Crystal record: Cd2YCP (P4mm)

This crystal was built from Mg2YCP (P4mm; itself a randomly generated crystal) by replacing Mg by Cd.

We optimised the atoms and lattice with plane-wave r2SCAN in VASP, keeping the symmetry. We then ran LDA (VASP) on the result. For comparison we relaxed it with PBEsol (Quantum ESPRESSO) and the machine-learned potential PET-OMAD-S.

Computing times, on virtual CPUs of a shared Intel Xeon server
Method | k-points | One run
r2SCAN (VASP) | 9×9×7 | not given
r2SCAN (GPAW) | 9×9×7 | 2.5 min on 2 CPUs
PBEsol (Quantum ESPRESSO) | 9×9×7 | not given
LDA (VASP) | 9×9×7 | not given
r2SCAN+rVV10 (VASP) | 9×9×7 | not given
PET-OMAD-S | n/a | under 1 s on 1 CPU
One run is the wall time to compute the 5-atom cell from scratch, at fixed geometry with those k-points, plus any analysis of its bands, orbitals and charges, which differs between methods.

A machine-learned potential finds that this structure, once disturbed, distorts and gains at least 51 meV per atom. The formation energy's elemental references include diamond-cubic C and orthorhombic P. The density of states is a broadened average over interpolated bands, and can be 20% or more from the value at the Fermi level itself.

The crystal is tetragonal (P4mm). Its primitive cell in extended XYZ format, in Å:
5
Lattice="4.1821 0 0 0 4.1821 0 0 0 5.7858" pbc="T T T"
C 2.091 2.091 3.4
Cd 0 2.091 2.669
Cd 2.091 0 2.669
P 0 0 0.438
Y 2.091 2.091 5.666

Band gap (eV): r2SCAN gives 0.27, PBEsol gives 0.00, LDA gives 0.00
Formation energy (eV/atom): r2SCAN gives −0.109, PBEsol gives 0.010, PET-OMAD-S gives 0.000
Volume per atom (Å³): r2SCAN gives 20.24, PBEsol gives 19.37, PET-OMAD-S gives 19.06
Bulk modulus (GPa): PET-OMAD-S gives 63
Density of states at E_F (states/eV per atom): PBEsol gives 0.16, LDA gives 0.13

Local-orbital rev-vdW-DF2 in the program CP2K has no result, as it failed a test of convergence.

At 0 K, PET-OMAD-S finds no imaginary vibration in a supercell of 40 atoms.